Relaxed crystal structures

Mg3TcN4 (Pmn21), relaxed in r2SCAN:
{"group": "Pmn2_1", "cell": {"a": 6.708, "b": 5.8, "c": 5.246}, "sites": [["Mg", "2a", 0, 0.1566, 0], ["Mg", "4b", 0.2475, 0.3322, 0.4992], ["Tc", "2a", 0, 0.8289, 0.4916], ["N", "2a", 0, 0.1342, 0.5974], ["N", "2a", 0, 0.8218, 0.1404], ["N", "4b", 0.2304, 0.6801, 0.5981]]}

LiHf3N4 (I4/mmm), relaxed in r2SCAN:
{"group": "I4/mmm", "cell": {"a": 4.457, "c": 8.959}, "sites": [["Li", "2a", 0, 0, 0], ["Hf", "2b", 0, 0, 0.5], ["Hf", "4d", 0, 0.5, 0.25], ["N", "4c", 0, 0.5, 0], ["N", "4e", 0, 0, 0.257]]}

SrZr3N4 (R-3m), relaxed in r2SCAN:
{"group": "R-3m", "cell": {"a": 3.297, "c": 33.689}, "sites": [["Sr", "3a", 0, 0, 0], ["Zr", "3b", 0, 0, 0.5], ["Zr", "6c", 0, 0, 0.2457], ["N", "6c", 0, 0, 0.1275], ["N", "6c", 0, 0, 0.3866]]}

TiV3N4 (Pm-3m), relaxed in r2SCAN:
{"group": "Pm-3m", "cell": {"a": 4.18}, "sites": [["Ti", "1a", 0, 0, 0], ["V", "3c", 0, 0.5, 0.5], ["N", "1b", 0.5, 0.5, 0.5], ["N", "3d", 0.5, 0, 0]]}

MgNb3N4 (Cmmm), relaxed in r2SCAN:
{"group": "Cmmm", "cell": {"a": 6.236, "b": 8.699, "c": 3.087}, "sites": [["Mg", "2a", 0, 0, 0], ["Nb", "2b", 0.5, 0, 0], ["Nb", "4f", 0.25, 0.25, 0.5], ["N", "4h", 0.2442, 0, 0.5], ["N", "4i", 0, 0.2439, 0]]}
